Relaxed point defects in Pd2Te (Pnma)

Each is one defect in a periodic cell, named by the atoms that it adds and removes. Nearby atoms may have rearranged, and its site needn't be the most stable one. Unless it was free, the lattice is the bulk crystal's, which may come from another functional.

One interstitial S atom (Pd48STe24), relaxed in r2SCAN with the lattice free:
73
Lattice="-8.8201 -0.0829 -6.6069 17.695 -0.0052 -0.076 -0.0009 -11.8925 -0.1514" pbc="T T T"
Pd 3.331 -11.341 -6.786
Pd -3.354 -4.818 -6.671
Pd 5.513 -1.251 -6.65
Pd 3.528 -7.12 -6.569
Pd -3.303 -1.159 -6.598
Pd 9.826 -11.766 -6.042
Pd 0.745 -10.894 -5.819
Pd 9.793 -6.554 -5.663
S 9.239 -9.514 -5.647
Pd 0.76 -7.018 -5.642
Pd 0.719 -3.263 -5.567
Pd 9.497 -2.799 -5.6
Te -1.029 -1.122 -5.264
Te -1.115 -9.026 -5.186
Te 7.649 -4.866 -5.158
Te 2.997 -9.235 -5.124
Te -1.277 -5.084 -5.068
Te 7.573 -0.983 -5.072
Te 6.57 -8.666 -4.972
Te -5.728 -4.979 -4.955
Te 3.024 -5.049 -5.009
Te -5.186 -8.882 -4.892
Te -5.529 -0.999 -4.917
Te 3.434 -1.293 -4.826
Pd -3.504 -11.086 -4.646
Pd 5.163 -3.456 -4.551
Pd 5.131 -10.931 -4.544
Pd -3.657 -6.66 -4.448
Pd -3.785 -3.09 -4.443
Pd 5.173 -6.525 -4.303
Pd 7.979 -10.601 -3.745
Pd 10.123 -8.545 -3.654
Pd -0.835 -11.112 -3.551
Pd 1.171 -1.303 -3.509
Pd 7.889 -6.931 -3.44
Pd 0.982 -5.076 -3.365
Pd 9.848 -4.79 -3.407
Pd 1.043 -8.991 -3.336
Pd -1.037 -7.11 -3.338
Pd -1.104 -3.058 -3.336
Pd 7.7 -2.892 -3.26
Pd 9.955 -0.963 -3.33
Pd 12.42 -10.033 -2.653
Pd 3.832 -8.725 -2.565
Pd 12.503 -5.068 -2.378
Pd 12.685 -1.025 -2.382
Pd 3.67 -4.965 -2.325
Pd 3.724 -0.706 -2.234
Te 14.764 -11.211 -2.054
Te 1.413 -11.189 -1.917
Te 5.788 -10.898 -1.919
Te 14.491 -7.014 -1.892
Te 14.419 -3.069 -1.924
Te 5.436 -2.893 -1.929
Te 10.037 -10.754 -1.833
Te 1.352 -7.01 -1.652
Te 5.796 -6.756 -1.734
Te 10.254 -6.801 -1.686
Te 9.884 -2.907 -1.572
Te 1.045 -3.133 -1.542
Pd 8.015 -0.654 -1.305
Pd 8.319 -8.746 -1.238
Pd -0.737 -1.115 -1.194
Pd -0.703 -5.163 -1.096
Pd 8.166 -5.101 -1.075
Pd 16.778 -8.099 -0.615
Pd 14.065 -9.215 -0.538
Pd 3.479 -10.687 -0.236
Pd 5.617 -8.878 -0.193
Pd 3.502 -6.922 -0.154
Pd 14.313 -5.024 -0.189
Pd 12.151 -3.022 -0.239
Pd 3.266 -2.908 -0.136
